Relaxed crystal structures

In2Sn3S7 (P21/m), relaxed in r2SCAN:
{"group": "P2_1/m", "cell": {"a": 11.529, "b": 3.791, "c": 13.237, "beta": 105.67}, "sites": [["In", "2e", 0.0193, 0.25, 0.1247], ["In", "2e", 0.9717, 0.25, 0.6095], ["Sn", "2e", 0.302, 0.25, -0.0152], ["Sn", "2e", 0.3414, 0.25, 0.7202], ["Sn", "2e", 0.3894, 0.25, 0.389], ["S", "2e", 0.1053, 0.25, 0.8191], ["S", "2e", 0.1555, 0.25, 0.3275], ["S", "2e", 0.5892, 0.25, 0.734], ["S", "2e", 0.6037, 0.25, 0.1266], ["S", "2e", 0.6195, 0.25, 0.475], ["S", "2e", 0.8603, 0.25, 0.9394], ["S", "2e", 0.8833, 0.25, 0.4104]]}

In4Se3 (Pnnm), relaxed in HSEsol:
{"group": "Pnnm", "cell": {"a": 12.283, "b": 15.239, "c": 4.075}, "sites": [["In", "4g", 0.0275, 0.187, 0], ["In", "4g", 0.1044, 0.4236, 0], ["In", "4g", 0.1447, 0.033, 0], ["In", "4g", 0.158, 0.7089, 0], ["Se", "4g", 0.3428, 0.4255, 0], ["Se", "4g", 0.3495, 0.096, 0], ["Se", "4g", 0.3578, 0.7696, 0]]}

PrVO4 (P21/c), relaxed in r2SCAN:
{"group": "P2_1/n", "cell": {"a": 6.998, "b": 7.239, "c": 6.678, "beta": 104.88}, "sites": [["Pr", "4e", 0.2773, 0.1544, 0.1002], ["V", "4e", 0.3004, 0.1635, 0.6153], ["O", "4e", 0.2475, -0.0034, 0.4252], ["O", "4e", 0.3871, 0.3455, 0.5013], ["O", "4e", 0.4806, 0.1038, 0.8277], ["O", "4e", 0.1149, 0.2185, 0.7272]]}

Rb4In2S5 (P-1), relaxed in r2SCAN:
{"group": "P-1", "cell": {"a": 7.649, "b": 9.398, "c": 10.916, "alpha": 72.79, "beta": 70.8, "gamma": 85.68}, "sites": [["Rb", "2i", 0.0036, 0.2894, 0.4164], ["Rb", "2i", 0.0413, 0.6864, 0.0459], ["Rb", "2i", 0.273, 0.9726, 0.1602], ["Rb", "2i", 0.3889, 0.3185, 0.5897], ["In", "2i", 0.3761, 0.9087, 0.6699], ["In", "2i", 0.4699, 0.501, 0.1593], ["S", "2i", 0.2289, 0.0211, 0.8474], ["S", "2i", 0.2433, 0.6082, 0.317], ["S", "2i", 0.2889, 0.0211, 0.4565], ["S", "2i", 0.3032, 0.635, 0.731], ["S", "2i", 0.3271, 0.3435, 0.0663]]}

Rb4In2S5 (C2), relaxed in r2SCAN:
{"group": "C2", "cell": {"a": 19.279, "b": 8.697, "c": 8.739, "beta": 96.52}, "sites": [["Rb", "4c", 0.2174, 0.8525, 0.3825], ["Rb", "4c", 0.4065, 0.75, 0.5041], ["Rb", "4c", 0.1861, 0.4376, -0.0589], ["Rb", "4c", 0.5136, 0.2188, 0.2641], ["In", "4c", 0.0966, 0.0574, 0.002], ["In", "4c", 0.314, 0.2913, 0.2217], ["S", "4c", 0.0054, 0.0981, 0.2006], ["S", "4c", 0.1896, 0.1882, 0.2056], ["S", "4c", 0.1287, 0.7752, 0.024], ["S", "4c", 0.3722, 0.1173, 0.4143], ["S", "4c", 0.3126, 0.5732, 0.227]]}

SrCaGe (Pnma), relaxed in r2SCAN:
{"group": "Pnma", "cell": {"a": 8.123, "b": 4.95, "c": 9.11}, "sites": [["Sr", "4c", 0.0216, 0.25, 0.1789], ["Ca", "4c", 0.1474, 0.25, 0.5748], ["Ge", "4c", 0.2681, 0.25, 0.8953]]}
